Relaxed point defects in Bi4Ir6O19 (I23)

Each is one defect in a periodic cell, named by the atoms that it adds and removes. Nearby atoms may have rearranged, and its site needn't be the most stable one. Unless it was free, the lattice is the bulk crystal's, which may come from another functional.

One O vacancy (Bi8Ir12O37, net moment 1.4 μB), relaxed in r2SCAN:
57
Lattice="0 -8.9881 0 0 0 8.9968 -8.9985 0 0" pbc="T T T"
O -0.015 -6.115 0.08
O -0.066 -0.039 0.105
O -2.554 -6.017 0.153
Ir -4.533 -8.986 1.371
O -4.415 -1.954 1.437
O -4.599 -7.049 1.504
O -4.502 -4.505 1.525
Bi -7.82 -7.666 1.592
Bi -1.31 -1.413 1.61
O -7.541 -4.5 1.85
O -1.468 -4.266 1.876
O -3 -8.866 2.542
O -6.051 -0.06 2.577
O -0.032 -0.076 2.831
Bi -3.186 -5.781 2.988
O -8.865 -2.499 3.047
O -0.127 -6.393 3.081
Ir -8.973 -4.444 3.124
Bi -5.735 -2.998 3.186
O -4.495 -4.492 4.323
O -7.402 -4.53 4.417
O -1.521 -4.468 4.426
O -1.926 -1.451 4.363
O -4.535 -1.363 4.431
Ir -5.943 -8.91 4.52
Ir -3.095 -8.899 4.484
O -4.529 -7.376 4.455
O -7.139 -7.372 4.581
Ir -8.991 -1.289 4.562
O -1.947 -7.385 4.702
O -7.07 -1.474 4.668
Ir -0.046 -7.337 4.805
Ir -8.981 -4.751 5.638
Bi -5.631 -5.828 5.773
O -0.037 -8.889 6.094
O -0.244 -2.598 6.056
Bi -2.601 -2.913 6.182
O -6.031 -8.887 6.45
O -2.972 -0.183 6.437
O -1.429 -4.862 6.97
O -7.653 -4.78 6.991
O -4.459 -4.544 7.434
O -4.552 -1.968 7.446
O -4.329 -7.084 7.473
Ir -4.535 -0.047 7.61
Bi -7.67 -1.318 7.744
Bi -1.573 -7.709 7.797
O -2.536 -3.057 8.639
O -6.428 -6.027 8.905
Ir -7.667 -4.579 8.926
Ir -1.308 -4.543 8.936
Ir -4.498 -3.18 8.925
O -6.454 -3.068 8.908
O -8.973 -3 8.928
Ir -4.517 -5.862 8.976
O -6.055 -0.05 8.983
O -2.998 -0.027 8.97
